Relaxed point defects in GaN (P63mc)

Each is one defect in a periodic cell, named by the atoms that it adds and removes. Nearby atoms may have rearranged, and its site needn't be the most stable one. Unless it was free, the lattice is the bulk crystal's, which may come from another functional.

One Ga vacancy (Ga47N48, net moment 3 μB), relaxed in r2SCAN:
95
Lattice="0 0 10.3668 9.5495 5.5134 0 -9.5495 5.5134 0" pbc="T T T"
Ga -3.187 1.861 0.012
Ga 3.187 1.861 0.012
Ga -1.613 4.586 0.012
Ga 1.613 4.586 0.012
Ga -3.183 7.351 0.003
Ga 3.183 7.351 0.003
Ga -1.574 10.093 0.012
Ga 1.574 10.093 0.012
N -3.193 1.842 1.955
N 3.193 1.842 1.955
N -4.776 4.595 1.952
N -1.6 4.601 1.955
N 1.6 4.601 1.955
N 4.776 4.595 1.952
N 0 7.349 1.952
N -3.183 7.351 1.954
N 3.183 7.351 1.954
N -1.592 10.097 1.955
N 1.592 10.097 1.955
N 0 1.838 2.137
Ga -3.186 3.677 2.596
Ga 0 3.699 2.572
Ga 3.186 3.677 2.596
Ga -7.938 6.421 2.572
Ga -4.77 6.431 2.594
Ga -1.593 6.437 2.594
Ga 1.593 6.437 2.594
Ga 4.77 6.431 2.594
Ga 7.938 6.421 2.572
Ga -3.187 9.186 2.594
Ga 0 9.186 2.596
Ga 3.187 9.186 2.594
N -6.364 3.674 4.545
N -3.186 3.677 4.544
N 0 3.686 4.54
N 3.186 3.677 4.544
N 6.364 3.674 4.545
N -7.949 6.427 4.54
N -4.772 6.431 4.545
N -1.592 6.435 4.545
N 1.592 6.435 4.545
N 4.772 6.431 4.545
N 7.949 6.427 4.54
N 0 9.185 4.544
Ga -3.186 1.839 5.179
Ga 0 1.838 5.153
Ga 3.186 1.839 5.179
Ga -4.777 4.596 5.187
Ga -1.595 4.596 5.179
Ga 1.595 4.596 5.179
Ga 4.777 4.596 5.187
Ga 0 7.349 5.187
Ga -3.183 7.351 5.187
Ga 3.183 7.351 5.187
Ga -1.592 10.104 5.179
Ga 1.592 10.104 5.179
N -3.183 1.843 7.128
N 0 1.838 7.117
N 3.183 1.843 7.128
N -4.779 4.597 7.139
N -1.596 4.592 7.128
N 1.596 4.592 7.128
N 4.779 4.597 7.139
N 0 7.346 7.139
N -3.183 7.351 7.139
N 3.183 7.351 7.139
N -1.587 10.105 7.128
N 1.587 10.105 7.128
Ga -1.581 0.925 7.76
Ga 1.581 0.925 7.76
Ga -6.372 3.678 7.776
Ga -3.185 3.677 7.771
Ga 0 3.663 7.76
Ga 3.185 3.677 7.771
Ga 6.372 3.678 7.776
Ga -4.78 6.436 7.776
Ga -1.593 6.426 7.776
Ga 1.593 6.426 7.776
Ga 4.78 6.436 7.776
Ga 0 9.186 7.771
N -3.196 3.683 9.726
N 3.196 3.683 9.726
N 0 3.853 9.667
N -7.805 6.344 9.667
N 7.805 6.344 9.667
N -4.772 6.438 9.729
N -1.598 6.432 9.729
N 1.598 6.432 9.729
N 4.772 6.438 9.729
N -3.18 9.184 9.729
N 0 9.174 9.726
N 3.18 9.184 9.729
Ga -4.786 4.601 10.365
Ga 4.786 4.601 10.365
Ga 0 7.338 10.365
